Relaxed structures from a DFT study of gaseous SiBr(OMe)2; name: bromodimethoxosilicon

They can include metastable forms and fragments. An ion may have rearranged or come apart. Learned potentials proposed many of the starting structures.

The neutral form of SiBr(OMe)2 (1 Br, 2 C, 6 H, 2 O and 1 Si atoms, doublet), relaxed in ωB97X-D3(BJ):
12
pbc="F F F"
Si -0.51 -0.079 0.078
Br -0.788 2.075 -0.511
C -0.162 -0.911 -2.486
O 0.236 -0.89 -1.12
H -0.217 0.104 -2.888
H -1.135 -1.397 -2.602
H 0.588 -1.478 -3.037
C 0.385 0.551 2.565
O 0.5 -0.181 1.351
H 0.366 1.626 2.367
H 1.257 0.312 3.175
H -0.52 0.268 3.108

The cation of SiBr(OMe)2 (1 Br, 2 C, 6 H, 2 O and 1 Si atoms, charge +1, singlet), relaxed in ωB97X-D3(BJ):
12
pbc="F F F"
Si -0.188 -0.908 -0.289
Br 0.156 -2.96 -0.608
C 2.224 -0.165 0.894
O 0.88 0.022 0.369
H 2.879 0.497 0.332
H 2.198 0.118 1.943
H 2.531 -1.204 0.779
C -2.167 1.006 -0.677
O -1.56 -0.319 -0.729
H -3.077 0.912 -0.089
H -2.398 1.286 -1.702
H -1.478 1.716 -0.222

The anion of SiBr(OMe)2 (1 Br, 2 C, 6 H, 2 O and 1 Si atoms, charge -1, singlet), relaxed in ωB97X-D3(BJ):
12
pbc="F F F"
Si 0.201 -1.27 -0.651
Br 0.105 -1.755 1.851
C 2.041 0.639 0.066
O 1.705 -0.506 -0.68
H 1.899 0.461 1.138
H 3.095 0.88 -0.119
H 1.425 1.498 -0.223
C -2.14 0.003 -0.266
O -0.774 0.135 -0.547
H -2.583 -0.867 -0.775
H -2.667 0.903 -0.606
H -2.308 -0.121 0.811
